Relaxed crystal structures

Y5Pd2Te2 (Cmce), relaxed in r2SCAN+rVV10:
{"group": "Cmce", "cell": {"a": 15.567, "b": 7.802, "c": 7.744}, "sites": [["Y", "4a", 0, 0, 0], ["Y", "16g", 0.1228, 0.1603, 0.3415], ["Pd", "8f", 0, 0.1363, 0.6349], ["Te", "8d", 0.2068, 0, 0]]}

Y3Pd2 (R-3), relaxed in r2SCAN+rVV10:
{"group": "R-3", "cell": {"a": 8.737, "c": 16.478}, "sites": [["Y", "3a", 0, 0, 0], ["Y", "6c", 0, 0, 0.2051], ["Y", "18f", 0.014, 0.2505, 0.5925], ["Pd", "18f", 0.0213, 0.6106, 0.5684]]}

Y6PdTe2 (Pnma), relaxed in r2SCAN+rVV10:
{"group": "Pnma", "cell": {"a": 21.833, "b": 4.017, "c": 11.56}, "sites": [["Y", "4c", 0.0043, 0.25, 0.115], ["Y", "4c", 0.1099, 0.25, 0.7976], ["Y", "4c", 0.1584, 0.25, 0.5229], ["Y", "4c", 0.2637, 0.25, 0.2365], ["Y", "4c", 0.3586, 0.25, 0.5578], ["Y", "4c", 0.4742, 0.25, 0.8806], ["Pd", "4c", 0.4246, 0.25, 0.126], ["Te", "4c", 0.1239, 0.25, 0.2627], ["Te", "4c", 0.236, 0.25, 0.9516]]}

YPd (Cmcm), relaxed in r2SCAN+rVV10:
{"group": "Cmcm", "cell": {"a": 3.705, "b": 10.446, "c": 4.549}, "sites": [["Y", "4c", 0, 0.1373, 0.25], ["Pd", "4c", 0, 0.4145, 0.25]]}

Y7Te2 (Pnma), relaxed in r2SCAN+rVV10:
{"group": "Pnma", "cell": {"a": 22.418, "b": 3.964, "c": 12.631}, "sites": [["Y", "4c", 0.0266, 0.25, 0.0916], ["Y", "4c", 0.0889, 0.25, 0.8091], ["Y", "4c", 0.1725, 0.25, 0.4585], ["Y", "4c", 0.2878, 0.25, 0.1867], ["Y", "4c", 0.3455, 0.25, 0.5224], ["Y", "4c", 0.4408, 0.25, 0.0857], ["Y", "4c", 0.4407, 0.25, 0.8125], ["Te", "4c", 0.1503, 0.25, 0.2109], ["Te", "4c", 0.2266, 0.25, 0.8834]]}

Y7Pd2Te2 (Imm2), relaxed in r2SCAN+rVV10:
{"group": "Imm2", "cell": {"a": 3.954, "b": 15.672, "c": 9.682}, "sites": [["Y", "2a", 0, 0, 0], ["Y", "4d", 0, 0.127, 0.4128], ["Y", "4d", 0, 0.3157, 0.6198], ["Y", "4d", 0, 0.3576, 0.264], ["Pd", "4d", 0, 0.2384, 0.9261], ["Te", "2a", 0, 0, 0.6614], ["Te", "2b", 0, 0.5, 0.7589]]}

Y3Pd (Pnma), relaxed in r2SCAN+rVV10:
{"group": "Pnma", "cell": {"a": 7.05, "b": 9.838, "c": 6.429}, "sites": [["Y", "4c", 0.0297, 0.25, 0.1378], ["Y", "8d", 0.1756, 0.0627, 0.6764], ["Pd", "4c", 0.3853, 0.25, 0.9414]]}

Y3Pd5 (P-62m), relaxed in r2SCAN+rVV10:
{"group": "P-62m", "cell": {"a": 6.976, "c": 3.773}, "sites": [["Y", "3f", 0.3623, 0, 0], ["Pd", "2d", "1/3", "2/3", 0.5], ["Pd", "3g", 0.7692, 0, 0.5]]}

Y3Te4 (Pbam), relaxed in r2SCAN+rVV10:
{"group": "Pbam", "cell": {"a": 7.231, "b": 14.933, "c": 4.339}, "sites": [["Y", "2a", 0, 0, 0], ["Y", "4h", 0.0122, 0.2495, 0.5], ["Te", "4g", 0.2376, 0.6638, 0], ["Te", "4h", 0.2415, 0.916, 0.5]]}

Y3Te4 (C2/m), relaxed in r2SCAN+rVV10:
{"group": "C2/m", "cell": {"a": 14.3, "b": 4.327, "c": 7.466, "beta": 100.57}, "sites": [["Y", "2a", 0, 0, 0], ["Y", "4i", 0.253, 0, 0.7458], ["Te", "4i", 0.1211, 0, 0.3774], ["Te", "4i", 0.377, 0, 0.1341]]}
